Relaxed point defects in MgVO2 (I41/amd)

Each is one defect in a periodic cell, named by the atoms that it adds and removes. Nearby atoms may have rearranged, and its site needn't be the most stable one. Unless it was free, the lattice is the bulk crystal's, which may come from another functional.

One V vacancy (Mg24O48V23, net moment 3.3 μB), relaxed in r2SCAN+U:
95
Lattice="-6.4316 -6.4316 -4.2307 6.4316 -6.4316 -4.2307 17.1509 -17.1509 0" pbc="T T T"
O 0 -11.794 -7.563
O 8.567 -20.363 -7.457
O 4.293 -16.077 -7.454
O 15.009 -26.807 -7.353
O 12.867 -24.658 -7.445
V 15.022 -24.663 -7.395
O 10.716 -22.508 -7.366
O 2.145 -13.933 -7.356
V 2.115 -11.794 -7.394
Mg 17.151 -26.885 -7.347
O 6.433 -18.22 -7.25
O 12.869 -22.521 -5.355
V 12.864 -24.667 -5.284
V 21.437 -24.665 -5.289
V 17.152 -24.631 -5.293
Mg 10.714 -22.513 -5.314
Mg 15.004 -22.51 -5.289
O 17.151 -22.48 -5.343
V 8.58 -20.362 -5.29
V 12.856 -20.377 -5.287
Mg 6.437 -18.222 -5.267
O 8.591 -18.216 -5.333
Mg 10.708 -18.234 -5.288
O 12.864 -18.25 -5.337
V 4.281 -16.071 -5.295
V 8.583 -16.072 -5.292
V 12.862 -16.102 -5.294
Mg 6.432 -13.952 -5.293
Mg 2.056 -13.853 -5.291
O 4.297 -13.925 -5.345
O 8.566 -13.924 -5.343
O 2.277 -11.791 -5.258
V 4.313 -11.793 -5.287
V 8.55 -11.793 -5.286
Mg -2.055 -9.728 -5.289
Mg 2.058 -9.727 -5.289
O 4.296 -9.661 -5.338
Mg 6.43 -9.63 -5.278
O 0.001 -9.537 -5.319
O 15.001 -24.644 -5.235
O 19.3 -24.642 -5.238
O 10.719 -20.355 -5.247
O 15.006 -20.369 -5.239
O 6.431 -16.074 -5.226
O 10.717 -16.083 -5.243
O 6.431 -11.796 -5.238
Mg 14.997 -20.371 -3.168
Mg 19.305 -20.373 -3.164
O 10.722 -18.21 -3.227
V 12.854 -18.228 -3.168
O 15.001 -18.23 -3.226
V 17.146 -18.228 -3.176
Mg 6.435 -16.079 -3.174
Mg 10.726 -16.069 -3.185
Mg 14.996 -16.072 -3.187
V 4.277 -13.924 -3.182
O 6.432 -13.937 -3.226
V 8.585 -13.928 -3.181
O 10.727 -13.928 -3.224
V 12.864 -13.904 -3.187
Mg 2.061 -11.789 -3.229
Mg 6.429 -11.794 -3.166
Mg 10.806 -11.788 -3.232
V 0.001 -9.675 -3.189
O 6.431 -9.66 -3.227
O 2.14 -9.645 -3.222
V 4.287 -9.644 -3.171
V 8.576 -9.645 -3.172
Mg -2.148 -7.509 -3.178
Mg 2.149 -7.508 -3.179
O -2.145 -5.358 -3.222
V 0.001 -5.365 -3.178
O 2.145 -5.36 -3.219
V 4.316 -5.362 -3.164
O 12.863 -20.374 -3.124
O 17.149 -20.373 -3.12
O 8.581 -16.076 -3.125
O 12.862 -16.075 -3.124
O 4.3 -11.786 -3.128
O 8.561 -11.789 -3.128
O 0 -7.508 -3.12
O 4.287 -7.501 -3.127
Mg 6.431 -7.42 -3.116
Mg 12.871 -16.071 -1.06
O 15.001 -16.084 -1.127
V 10.722 -13.919 -1.06
Mg 8.583 -11.794 -1.068
O 10.703 -11.78 -1.108
O 6.431 -7.615 -1.09
Mg 4.375 -7.423 -1.061
O 2.134 -3.228 -1.106
O 17.152 -18.24 -1.013
O 12.865 -13.938 -0.991
O 8.578 -9.657 -1.011
O 4.155 -5.359 -1.028
